Relaxed structures from a DFT study of these cases:
- tetrakis(ethylmethylamido)hafnium adsorbed on bare amorphous HfO2
- the reaction Hf(NEtMe)4 → Hf(NEtMe)3* + NEtMe* (Hf(NEtMe)4 = tetrakis(ethylmethylamido)hafnium) on bare amorphous HfO2

They can include metastable forms and reference structures, such as a clean host or a free molecule. Learned potentials proposed many of the starting structures, and made any amorphous part.

A slab (C12H38Hf29N4O59), relaxed in r2SCAN+rVV10 with the first 49 atoms held:
142
Lattice="11.0452 0 0 -0.3012 10.8186 0 0 0 35" pbc="T T F"
H 3.936 6.808 6
O 4.146 7.474 6.655
H 0.503 1.544 7.021
H 2.618 3.776 7.006
O 1.034 0.885 7.479
O 1.971 3.436 7.627
H 6.892 8.544 7.691
O 1.544 9.102 7.87
O 9.528 8.735 8.066
Hf 3.057 7.979 8.209
H 4.377 10.627 8.22
O 2.018 6.307 8.3
O 4.565 9.685 8.312
O 6.901 8.256 8.61
Hf -0.088 9.996 8.558
O 10.165 4.413 8.75
Hf 2.333 1.742 8.914
O 4.261 1.958 8.916
Hf 1.026 4.792 8.981
H 6.879 6.044 8.958
O 9.872 0.572 9.287
O 6.962 5.309 9.578
O 7.57 2.533 9.751
Hf 8.725 8.243 9.782
O 1.72 0.124 9.932
Hf 5.617 9.168 10.042
O 1.548 3.061 10.13
Hf 8.717 4.309 10.109
O 3.958 7.954 10.117
Hf 5.618 2.347 10.356
O 9.403 6.454 10.39
O 10.53 9.066 10.431
O 5.564 0.263 10.567
Hf 8.797 1.012 10.78
O 7.66 9.826 10.836
O 0.983 5.385 10.872
O 5.046 4.194 10.951
O 6.887 7.56 10.973
O 9.74 2.813 11.216
Hf 6.206 5.764 11.69
O 1.466 8.172 11.661
Hf 0.732 10.249 11.7
Hf -0.152 6.857 11.828
Hf 0.517 3.438 11.92
O 7.726 4.499 11.956
O 4.279 2.08 12.061
O 6.846 1.814 12.203
Hf 3.387 7.977 12.179
O 5.192 9.052 12.168
O 9.928 0.139 12.282
O 0.948 1.484 12.322
O 4.137 6.128 12.344
O 10.294 5.051 12.585
O 2.824 10.247 12.551
Hf 5.105 0.274 12.659
Hf 3.942 3.955 12.747
Hf 7.385 8.704 12.732
O 9.427 8.072 12.834
O 1.992 4.141 13.178
O 6.757 6.881 13.423
O 6.695 10.423 13.532
Hf 7.394 3.108 13.656
O 5.71 4.427 13.676
O 0.498 9.877 13.736
O 0.497 6.87 13.885
Hf 10.718 1.033 13.964
O 10.955 3.109 14.222
O 3.079 8.174 14.226
O 8.735 1.663 14.372
Hf 10.375 5.119 14.55
O 4.551 0.121 14.616
O 3.729 3.036 14.642
O 8.388 4.683 14.677
Hf 10.269 8.544 14.766
O 1.522 1.2 14.917
O 7.988 8.635 14.909
Hf 2.312 10.227 14.879
Hf 1.835 3.188 15.211
Hf 7.59 6.496 15.198
Hf 7.726 10.726 15.196
O 6.287 2.525 15.293
Hf 2.035 6.838 15.287
O 9.747 10.433 15.419
O 3.552 5.571 15.643
O 9.597 6.755 15.631
O 0.97 5.043 15.683
Hf 5.041 4.252 15.822
O 1.097 8.545 15.913
Hf 5.102 1.1 16.363
O 6.351 5.681 16.407
O 6.795 0.065 16.619
O 3.155 0.359 16.682
H 10.346 2.366 16.841
H 0.378 0.962 16.981
H 4.492 8.951 17.094
O 4.399 2.903 17.207
C 0.141 1.93 17.412
N 1.321 2.829 17.415
H -0.074 4.365 17.801
H 1.468 6.055 17.889
H 0.824 10.015 17.854
H 2.83 4.926 18.04
C 4.128 8.973 18.129
H 3.051 9.121 18.12
C 0.865 3.993 18.235
H 10.816 1.768 18.431
C 1.833 5.16 18.407
Hf 2.991 1.623 18.52
N 5.009 0.631 18.556
H 4.349 7.994 18.563
H 5.928 9.795 18.903
C 0.766 9.993 18.941
C 4.855 10.029 18.949
H 7.064 0.946 18.952
H 6.065 2.41 19.016
C 6.086 1.346 19.249
H 0.593 3.608 19.225
H 10.758 10.13 19.226
H 1.055 8.978 19.254
H 4.953 3.998 19.406
N 1.944 0.17 19.536
H 1.926 5.432 19.457
H 4.56 9.926 20.003
N 3.277 2.964 20.083
H 5.993 1.235 20.336
C 4.295 3.989 20.276
H 3.815 4.981 20.302
H 1.428 2.406 20.926
C 1.93 10.657 20.929
H 2.422 9.67 20.965
C 2.284 3.045 21.144
H 2.956 0.557 21.322
H 1.911 4.075 21.256
H 5.582 2.868 21.629
C 5.123 3.854 21.553
H 5.918 4.603 21.561
H 0.032 9.798 21.559
H 0.444 0.722 21.805
C 0.707 10.607 21.842
H 2.674 2.739 22.125
H 4.517 4.013 22.446
H 1.014 10.435 22.875

A slab (C12H38Hf29N4O59), relaxed in r2SCAN+rVV10 with the first 49 atoms held:
142
Lattice="11.0452 0 0 -0.3012 10.8186 0 0 0 35" pbc="T T F"
H 3.936 6.808 6
O 4.146 7.474 6.655
H 0.503 1.544 7.021
H 2.618 3.776 7.006
O 1.034 0.885 7.479
O 1.971 3.436 7.627
H 6.892 8.544 7.691
O 1.544 9.102 7.87
O 9.528 8.735 8.066
Hf 3.057 7.979 8.209
H 4.377 10.627 8.22
O 2.018 6.307 8.3
O 4.565 9.685 8.312
O 6.901 8.256 8.61
Hf -0.088 9.996 8.558
O 10.165 4.413 8.75
Hf 2.333 1.742 8.914
O 4.261 1.958 8.916
Hf 1.026 4.792 8.981
H 6.879 6.044 8.958
O 9.872 0.572 9.287
O 6.962 5.309 9.578
O 7.57 2.533 9.751
Hf 8.725 8.243 9.782
O 1.72 0.124 9.932
Hf 5.617 9.168 10.042
O 1.548 3.061 10.13
Hf 8.717 4.309 10.109
O 3.958 7.954 10.117
Hf 5.618 2.347 10.356
O 9.403 6.454 10.39
O 10.53 9.066 10.431
O 5.564 0.263 10.567
Hf 8.797 1.012 10.78
O 7.66 9.826 10.836
O 0.983 5.385 10.872
O 5.046 4.194 10.951
O 6.887 7.56 10.973
O 9.74 2.813 11.216
Hf 6.206 5.764 11.69
O 1.466 8.172 11.661
Hf 0.732 10.249 11.7
Hf -0.152 6.857 11.828
Hf 0.517 3.438 11.92
O 7.726 4.499 11.956
O 4.279 2.08 12.061
O 6.846 1.814 12.203
Hf 3.387 7.977 12.179
O 5.192 9.052 12.168
O 9.94 0.186 12.279
O 0.978 1.492 12.347
O 4.16 6.132 12.335
O 2.818 10.201 12.534
Hf 5.162 0.303 12.639
O 10.331 5.061 12.616
Hf 3.991 3.958 12.749
O 9.396 8.085 12.825
Hf 7.38 8.707 12.757
O 2.021 4.126 13.181
O 6.745 6.882 13.425
Hf 7.444 3.102 13.644
O 6.686 10.442 13.578
O 5.752 4.405 13.655
O 0.456 9.892 13.72
Hf 10.734 1.041 14.004
O 0.455 6.901 13.976
O -0.061 3.133 14.201
O 3.002 8.123 14.255
O 8.75 1.666 14.404
O 4.473 0.242 14.522
O 3.778 2.901 14.567
Hf 10.418 5.178 14.604
O 8.422 4.695 14.652
Hf 2.29 10.17 14.726
Hf 10.232 8.544 14.78
O 7.928 8.65 14.946
O 1.572 1.234 14.987
Hf 1.901 3.27 15.052
O 6.286 2.418 15.197
Hf 7.57 6.471 15.198
Hf 7.653 10.776 15.274
O 3.498 5.313 15.409
O 9.675 10.444 15.375
Hf 2.18 6.818 15.554
O 9.545 6.765 15.658
Hf 5.1 4.114 15.783
O 0.972 4.998 15.835
O 0.973 8.688 15.974
H 4.468 8.835 16.161
Hf 4.913 1.045 16.319
O 6.368 5.556 16.386
O 2.97 10.605 16.63
O 6.618 0.109 16.686
H 5.137 7.272 16.653
C 4.5 8.104 16.962
H 0.469 2.187 17.062
O 4.474 2.814 17.142
N 3.152 7.608 17.332
H 10.184 7.75 17.638
H 9.618 0.849 17.707
H 2.039 1.802 17.828
H 4.983 8.575 17.824
H 2.545 4.806 17.918
N 0.598 0.32 18.038
C 0.954 1.715 17.966
Hf 1.661 9.532 18.021
H 9.599 9.959 18.072
C 10.232 0.151 18.311
H 4.377 6.272 18.42
H 4.693 10.417 18.385
C 3.375 6.717 18.503
H 1.349 5.952 18.561
C 2.374 5.593 18.655
C 10.324 7.598 18.708
H 10.341 6.505 18.869
H 0.804 3.612 18.989
C 0.528 2.571 19.158
H 9.421 7.975 19.21
N 0.495 8.234 19.165
H 10.493 2.54 19.306
H 9.965 0.335 19.361
H 3.389 7.335 19.411
C 4.311 10.697 19.372
H 4.669 0.981 19.456
N 2.937 10.263 19.477
H 2.481 5.134 19.64
H 1.008 2.227 20.075
H 6.297 10.413 20.184
H 5.243 8.994 20.33
C 5.275 10.084 20.387
H 0.821 6.779 20.648
C 0.761 7.877 20.554
H 1.247 10.654 20.667
C 2.333 10.753 20.706
H 1.745 8.262 20.831
H 2.863 1.002 20.852
H 9.8 7.895 21.417
H 5.024 10.38 21.407
H 10.618 9.459 21.453
C 10.767 8.382 21.554
H 2.68 10.22 21.602
H 0.05 8.175 22.575

A slab (C12H38Hf29N4O59), relaxed in r2SCAN+rVV10 with the first 49 atoms held:
142
Lattice="11.0452 0 0 -0.3012 10.8186 0 0 0 35" pbc="T T F"
H 3.936 6.808 6
O 4.146 7.474 6.655
H 0.503 1.544 7.021
H 2.618 3.776 7.006
O 1.034 0.885 7.479
O 1.971 3.436 7.627
H 6.892 8.544 7.691
O 1.544 9.102 7.87
O 9.528 8.735 8.066
Hf 3.057 7.979 8.209
H 4.377 10.627 8.22
O 2.018 6.307 8.3
O 4.565 9.685 8.312
O 6.901 8.256 8.61
Hf -0.088 9.996 8.558
O 10.165 4.413 8.75
Hf 2.333 1.742 8.914
O 4.261 1.958 8.916
Hf 1.026 4.792 8.981
H 6.879 6.044 8.958
O 9.872 0.572 9.287
O 6.962 5.309 9.578
O 7.57 2.533 9.751
Hf 8.725 8.243 9.782
O 1.72 0.124 9.932
Hf 5.617 9.168 10.042
O 1.548 3.061 10.13
Hf 8.717 4.309 10.109
O 3.958 7.954 10.117
Hf 5.618 2.347 10.356
O 9.403 6.454 10.39
O 10.53 9.066 10.431
O 5.564 0.263 10.567
Hf 8.797 1.012 10.78
O 7.66 9.826 10.836
O 0.983 5.385 10.872
O 5.046 4.194 10.951
O 6.887 7.56 10.973
O 9.74 2.813 11.216
Hf 6.206 5.764 11.69
O 1.466 8.172 11.661
Hf 0.732 10.249 11.7
Hf -0.152 6.857 11.828
Hf 0.517 3.438 11.92
O 7.726 4.499 11.956
O 4.279 2.08 12.061
O 6.846 1.814 12.203
Hf 3.387 7.977 12.179
O 5.192 9.052 12.168
O 9.97 0.18 12.278
O 4.142 6.137 12.326
O 1.005 1.5 12.366
O 10.297 5.046 12.6
O 2.831 10.206 12.568
Hf 5.119 0.3 12.679
Hf 3.957 3.97 12.708
Hf 7.378 8.717 12.744
O 9.419 8.08 12.834
O 1.988 4.176 13.182
O 6.751 6.893 13.417
O 5.724 4.435 13.617
O 6.679 10.444 13.556
Hf 7.408 3.098 13.652
O 0.488 9.906 13.74
O 0.484 6.819 13.91
Hf 10.777 1.042 14.014
O -0.052 3.119 14.21
O 3.06 8.119 14.258
O 8.777 1.677 14.371
O 3.769 2.969 14.496
O 4.494 0.267 14.607
Hf 10.338 5.114 14.585
O 8.357 4.697 14.698
Hf 10.24 8.557 14.786
Hf 2.327 10.16 14.807
O 7.932 8.666 14.934
O 1.6 1.238 15.067
Hf 1.924 3.31 15.069
O 6.296 2.489 15.234
Hf 7.543 6.522 15.204
Hf 7.69 10.792 15.226
Hf 1.98 6.803 15.335
O 9.707 10.45 15.411
O 3.366 5.297 15.487
O 9.554 6.769 15.629
Hf 5.058 4.163 15.734
O 0.874 4.982 15.834
O 0.98 8.525 15.868
O 6.225 5.718 16.342
Hf 4.982 1.021 16.512
O 6.777 0.188 16.69
O 3.079 10.463 16.699
H 3.335 7.954 17.035
O 4.388 2.859 17.06
H 0.693 2.504 17.161
H 2.085 6.677 17.532
H 10.152 0.928 17.646
H 5.558 9.018 17.752
H 2.348 2.413 17.865
C 2.865 7.418 17.876
H 10.511 9.301 17.896
C 1.29 2.187 18.053
N 1.069 0.797 18.343
H 3.648 6.765 18.285
C 10.699 0.544 18.525
H 8.994 9.738 18.718
C 10.076 9.892 18.707
Hf 2.409 10.414 18.728
N 4.761 0.532 18.794
N 2.275 8.327 18.804
C 5.589 9.074 18.841
H 0.953 2.861 18.859
H 6.813 0.174 19.119
H 4.76 8.491 19.246
H 6.517 8.597 19.168
H 0.588 7.162 19.281
C 5.554 10.507 19.342
H 10.314 1.116 19.389
H 3.88 2.381 19.388
H 5.63 2.345 19.515
C 4.722 1.74 19.644
H 10.477 9.514 19.649
C 1.471 7.596 19.785
H 2.465 5.645 19.869
H 5.458 10.488 20.435
C 2.206 6.479 20.523
H 1.097 8.32 20.511
H 4.638 1.461 20.699
H 1.332 1.505 20.771
N 2.211 10.612 20.792
H 3.126 6.85 20.981
H 3.667 9.142 21.165
H 1.57 6.082 21.316
C 1.752 0.81 21.502
C 3.025 9.838 21.71
H 10.647 10.526 21.747
H 2.427 1.401 22.146
H 3.676 10.481 22.325
C 0.613 0.263 22.362
H 2.427 9.232 22.407
H 0.075 1.079 22.85
H 0.676 10.414 23.145

A slab (C12H38Hf29N4O59), relaxed in r2SCAN+rVV10 with the first 49 atoms held:
142
Lattice="11.0452 0 0 -0.3012 10.8186 0 0 0 35" pbc="T T F"
H 3.936 6.808 6
O 4.146 7.474 6.655
H 0.503 1.544 7.021
H 2.618 3.776 7.006
O 1.034 0.885 7.479
O 1.971 3.436 7.627
H 6.892 8.544 7.691
O 1.544 9.102 7.87
O 9.528 8.735 8.066
Hf 3.057 7.979 8.209
H 4.377 10.627 8.22
O 2.018 6.307 8.3
O 4.565 9.685 8.312
O 6.901 8.256 8.61
Hf -0.088 9.996 8.558
O 10.165 4.413 8.75
Hf 2.333 1.742 8.914
O 4.261 1.958 8.916
Hf 1.026 4.792 8.981
H 6.879 6.044 8.958
O 9.872 0.572 9.287
O 6.962 5.309 9.578
O 7.57 2.533 9.751
Hf 8.725 8.243 9.782
O 1.72 0.124 9.932
Hf 5.617 9.168 10.042
O 1.548 3.061 10.13
Hf 8.717 4.309 10.109
O 3.958 7.954 10.117
Hf 5.618 2.347 10.356
O 9.403 6.454 10.39
O 10.53 9.066 10.431
O 5.564 0.263 10.567
Hf 8.797 1.012 10.78
O 7.66 9.826 10.836
O 0.983 5.385 10.872
O 5.046 4.194 10.951
O 6.887 7.56 10.973
O 9.74 2.813 11.216
Hf 6.206 5.764 11.69
O 1.466 8.172 11.661
Hf 0.732 10.249 11.7
Hf -0.152 6.857 11.828
Hf 0.517 3.438 11.92
O 7.726 4.499 11.956
O 4.279 2.08 12.061
O 6.846 1.814 12.203
Hf 3.387 7.977 12.179
O 5.192 9.052 12.168
O 9.972 0.196 12.273
O 4.157 6.141 12.324
O 1.02 1.502 12.391
O 10.312 5.049 12.6
O 2.823 10.19 12.572
Hf 5.113 0.309 12.689
Hf 3.967 3.981 12.702
O 9.402 8.08 12.826
Hf 7.37 8.713 12.752
O 2 4.176 13.16
O 6.744 6.886 13.419
Hf 7.442 3.094 13.636
O 5.746 4.414 13.609
O 6.662 10.449 13.569
O 0.46 9.927 13.729
O 0.473 6.846 13.945
Hf 10.764 1.048 14.027
O -0.039 3.131 14.204
O 3.049 8.109 14.27
O 8.78 1.669 14.377
O 3.781 2.935 14.462
O 4.439 0.262 14.619
Hf 10.398 5.151 14.587
O 8.414 4.697 14.656
Hf 10.232 8.549 14.784
Hf 2.285 10.098 14.772
O 7.907 8.663 14.938
Hf 1.945 3.309 15.026
O 1.57 1.248 15.158
O 6.333 2.433 15.207
Hf 7.572 6.483 15.187
Hf 7.643 10.801 15.245
O 3.44 5.291 15.412
O 9.663 10.455 15.407
Hf 2.077 6.829 15.494
Hf 5.1 4.093 15.693
O 9.556 6.768 15.662
O 0.94 4.97 15.845
O 0.946 8.596 15.836
O 6.33 5.583 16.339
H 4.655 7.845 16.33
Hf 4.892 0.939 16.538
O 6.672 0.099 16.714
O 3.061 10.265 16.684
O 4.382 2.817 17.016
H 0.52 10.768 17.302
C 4.382 7.567 17.352
N 2.914 7.452 17.507
H 4.903 6.645 17.599
H 2.767 5.35 17.809
H 0.408 6.463 17.864
H 10.246 9.792 17.906
H 10.069 1.42 17.967
H 4.836 8.348 18.005
C -0.019 10.507 18.214
C 2.533 6.278 18.349
H 2.492 1.504 18.416
Hf 2.81 9.459 18.573
C 1.062 6.31 18.726
N 4.367 0.555 18.789
C 10.648 0.942 18.762
H 6.775 10.467 18.83
C 3.304 1.527 19.147
H 0.335 1.664 19.132
N 0.897 9.842 19.137
H 3.697 2.548 19.155
H 0.777 5.358 19.18
H 3.132 6.257 19.257
H 5.942 1.792 19.438
H 0.862 7.11 19.437
H 9.957 0.713 19.575
C 5.487 0.827 19.716
C 6.26 10.577 19.783
H 4.868 6.99 19.902
H 2.876 1.312 20.136
H 10.323 8.904 20.105
H 5.829 9.615 20.057
N 3.576 8.581 20.299
C 0.219 9.422 20.348
H 7.296 0.031 20.544
H 5.078 0.981 20.724
C 4.482 7.543 20.76
H 0.837 8.732 20.922
H -0.035 10.265 21.004
H 2.686 10.351 21.062
H 5.362 8 21.244
H 2.952 6.112 21.354
C 3.285 9.496 21.398
C 3.862 6.561 21.756
H 4.208 9.9 21.839
H 4.569 5.759 21.983
H 2.709 9.024 22.203
H 3.606 7.049 22.697

A slab (C12H38Hf29N4O59), relaxed in r2SCAN+rVV10 with the first 49 atoms held:
142
Lattice="11.0452 0 0 -0.3012 10.8186 0 0 0 35" pbc="T T F"
H 3.936 6.808 6
O 4.146 7.474 6.655
H 0.503 1.544 7.021
H 2.618 3.776 7.006
O 1.034 0.885 7.479
O 1.971 3.436 7.627
H 6.892 8.544 7.691
O 1.544 9.102 7.87
O 9.528 8.735 8.066
Hf 3.057 7.979 8.209
H 4.377 10.627 8.22
O 2.018 6.307 8.3
O 4.565 9.685 8.312
O 6.901 8.256 8.61
Hf -0.088 9.996 8.558
O 10.165 4.413 8.75
Hf 2.333 1.742 8.914
O 4.261 1.958 8.916
Hf 1.026 4.792 8.981
H 6.879 6.044 8.958
O 9.872 0.572 9.287
O 6.962 5.309 9.578
O 7.57 2.533 9.751
Hf 8.725 8.243 9.782
O 1.72 0.124 9.932
Hf 5.617 9.168 10.042
O 1.548 3.061 10.13
Hf 8.717 4.309 10.109
O 3.958 7.954 10.117
Hf 5.618 2.347 10.356
O 9.403 6.454 10.39
O 10.53 9.066 10.431
O 5.564 0.263 10.567
Hf 8.797 1.012 10.78
O 7.66 9.826 10.836
O 0.983 5.385 10.872
O 5.046 4.194 10.951
O 6.887 7.56 10.973
O 9.74 2.813 11.216
Hf 6.206 5.764 11.69
O 1.466 8.172 11.661
Hf 0.732 10.249 11.7
Hf -0.152 6.857 11.828
Hf 0.517 3.438 11.92
O 7.726 4.499 11.956
O 4.279 2.08 12.061
O 6.846 1.814 12.203
Hf 3.387 7.977 12.179
O 5.192 9.052 12.168
O 9.962 0.196 12.279
O 4.158 6.142 12.323
O 1.01 1.501 12.388
O 10.317 5.051 12.607
O 2.819 10.195 12.563
Hf 5.119 0.306 12.68
Hf 3.963 3.982 12.702
O 9.405 8.078 12.827
Hf 7.375 8.71 12.75
O 1.996 4.17 13.165
O 6.746 6.883 13.421
Hf 7.429 3.093 13.647
O 5.744 4.412 13.616
O 6.669 10.443 13.564
O 0.457 9.927 13.727
O 0.48 6.851 13.95
Hf 10.754 1.048 14.027
O -0.041 3.129 14.217
O 3.045 8.123 14.265
O 8.765 1.666 14.388
O 3.782 2.939 14.456
O 4.448 0.261 14.598
Hf 10.41 5.149 14.593
O 8.421 4.69 14.654
Hf 10.241 8.548 14.789
Hf 2.285 10.117 14.761
O 7.916 8.652 14.939
Hf 1.949 3.3 15.036
O 1.569 1.249 15.137
O 6.309 2.445 15.243
Hf 7.579 6.473 15.186
Hf 7.649 10.778 15.246
O 3.456 5.327 15.381
O 9.672 10.451 15.417
Hf 2.084 6.845 15.495
Hf 5.078 4.117 15.703
O 9.561 6.762 15.664
O 0.951 8.609 15.847
O 0.958 4.976 15.852
H 4.674 7.968 16.182
O 6.338 5.579 16.349
Hf 4.909 0.99 16.498
O 6.668 0.078 16.692
O 3.052 10.354 16.667
O 4.286 2.844 16.998
C 4.464 7.723 17.228
H 1.018 0.318 17.344
H 5.05 6.848 17.498
N 3.015 7.523 17.461
H 3.009 5.421 17.819
H 4.897 8.568 17.812
H 0.604 6.352 17.962
H 10.284 10.441 17.997
C 0.498 0.083 18.273
C 2.756 6.351 18.348
H 7.006 1.893 18.535
Hf 2.877 9.525 18.54
N 4.569 0.521 18.743
H 0.277 1.034 18.779
C 1.307 6.315 18.799
H 2.749 1.608 18.89
N 0.985 10.005 19.106
H 6.071 10.344 19.096
H 3.401 6.397 19.225
H 1.109 5.391 19.345
C 3.711 1.53 19.402
H 4.153 2.528 19.373
C 5.813 0.36 19.521
C 6.714 1.593 19.544
H 1.086 7.157 19.455
H 5.269 7.409 19.67
H 10.373 8.96 19.843
H 6.236 2.443 20.031
H 7.629 1.368 20.098
C 0.207 9.503 20.229
N 3.721 8.682 20.253
H 3.522 1.261 20.45
H 5.563 0.09 20.555
C 4.88 7.868 20.58
H 10.366 0.442 20.731
H 0.803 8.771 20.777
H 5.689 8.512 20.968
H 2.539 10.16 21.204
C -0.271 10.58 21.201
H 3.787 6.129 21.306
C 3.248 9.367 21.452
H 0.869 0.354 21.573
C 4.621 6.766 21.61
H 5.508 6.139 21.717
H 4.078 9.838 22.001
H 10.275 10.12 22.057
H 2.735 8.693 22.152
H 4.387 7.177 22.593

A slab (C12H38Hf29N4O59), relaxed in r2SCAN+rVV10 with the first 49 atoms held:
142
Lattice="11.0452 0 0 -0.3012 10.8186 0 0 0 35" pbc="T T F"
H 3.936 6.808 6
O 4.146 7.474 6.655
H 0.503 1.544 7.021
H 2.618 3.776 7.006
O 1.034 0.885 7.479
O 1.971 3.436 7.627
H 6.892 8.544 7.691
O 1.544 9.102 7.87
O 9.528 8.735 8.066
Hf 3.057 7.979 8.209
H 4.377 10.627 8.22
O 2.018 6.307 8.3
O 4.565 9.685 8.312
O 6.901 8.256 8.61
Hf -0.088 9.996 8.558
O 10.165 4.413 8.75
Hf 2.333 1.742 8.914
O 4.261 1.958 8.916
Hf 1.026 4.792 8.981
H 6.879 6.044 8.958
O 9.872 0.572 9.287
O 6.962 5.309 9.578
O 7.57 2.533 9.751
Hf 8.725 8.243 9.782
O 1.72 0.124 9.932
Hf 5.617 9.168 10.042
O 1.548 3.061 10.13
Hf 8.717 4.309 10.109
O 3.958 7.954 10.117
Hf 5.618 2.347 10.356
O 9.403 6.454 10.39
O 10.53 9.066 10.431
O 5.564 0.263 10.567
Hf 8.797 1.012 10.78
O 7.66 9.826 10.836
O 0.983 5.385 10.872
O 5.046 4.194 10.951
O 6.887 7.56 10.973
O 9.74 2.813 11.216
Hf 6.206 5.764 11.69
O 1.466 8.172 11.661
Hf 0.732 10.249 11.7
Hf -0.152 6.857 11.828
Hf 0.517 3.438 11.92
O 7.726 4.499 11.956
O 4.279 2.08 12.061
O 6.846 1.814 12.203
Hf 3.387 7.977 12.179
O 5.192 9.052 12.168
O 9.963 0.195 12.281
O 4.16 6.136 12.318
O 1.018 1.494 12.391
O 10.308 5.05 12.6
O 2.828 10.177 12.561
Hf 5.144 0.316 12.678
Hf 3.988 3.972 12.723
Hf 7.378 8.721 12.748
O 9.403 8.081 12.836
O 2.017 4.146 13.146
O 6.755 6.899 13.413
Hf 7.452 3.099 13.639
O 5.761 4.43 13.606
O 6.667 10.451 13.585
O 0.462 9.923 13.728
Hf 10.767 1.041 14.034
O 0.459 6.847 13.955
O -0.056 3.129 14.177
O 3.043 8.098 14.263
O 8.78 1.663 14.392
O 3.794 2.946 14.536
O 4.417 0.356 14.564
Hf 10.374 5.155 14.585
O 8.39 4.716 14.683
Hf 2.33 10.063 14.711
Hf 10.252 8.556 14.799
O 7.914 8.68 14.949
Hf 1.927 3.299 15.005
O 1.567 1.251 15.163
O 6.325 2.452 15.179
Hf 7.577 6.541 15.191
Hf 7.645 10.806 15.267
O 3.432 5.312 15.358
O 9.671 10.458 15.439
Hf 2.052 6.795 15.524
Hf 5.121 4.202 15.704
O 9.568 6.781 15.678
O 0.926 4.947 15.82
O 0.969 8.616 15.852
O 6.277 5.75 16.343
Hf 4.918 1.063 16.453
O 3.251 10.096 16.547
O 6.642 0.152 16.717
O 4.631 2.953 17.1
H 0.183 10.312 17.531
H 1.955 1.168 17.615
H 4.526 6.518 17.612
N 2.482 7.071 17.675
H 5.689 8.516 17.856
H 0.796 4.739 18.004
H 3.446 5.179 17.994
C 3.617 6.25 18.145
H 0.437 7.274 18.135
H 2.765 2.633 18.223
C 2.575 1.57 18.423
Hf 2.915 9.489 18.404
H 9.488 0.478 18.469
N 3.85 0.831 18.543
H 10.329 9.141 18.469
C 1.318 6.789 18.566
C -0.1 10.056 18.556
H 6.527 1.772 18.895
C 0.996 5.331 18.894
C 5.73 8.433 18.947
C 10.358 0.345 19.119
H 10.884 1.298 19.181
H 3.794 6.408 19.214
H 5.967 7.388 19.183
H 1.998 1.492 19.35
H 6.574 9.053 19.281
N 1.107 9.745 19.315
H 1.797 4.854 19.461
H 0.1 5.318 19.52
H 1.495 7.276 19.534
N 4.479 8.875 19.538
H 6.311 0.155 19.564
C 6.053 1.203 19.699
C 4.553 1.418 19.701
H 4.366 2.5 19.701
H 9.979 0.099 20.113
H 4.115 1.03 20.634
H 6.48 1.548 20.643
H 0.028 8.621 20.744
C 0.824 9.382 20.687
C 4.535 8.962 20.989
H 1.707 8.953 21.169
H 5.458 9.483 21.287
H 3.714 9.599 21.34
H 0.505 10.236 21.298
H 5.256 6.947 21.38
H 3.505 7.123 21.505
C 4.459 7.616 21.706
H 4.554 7.75 22.786
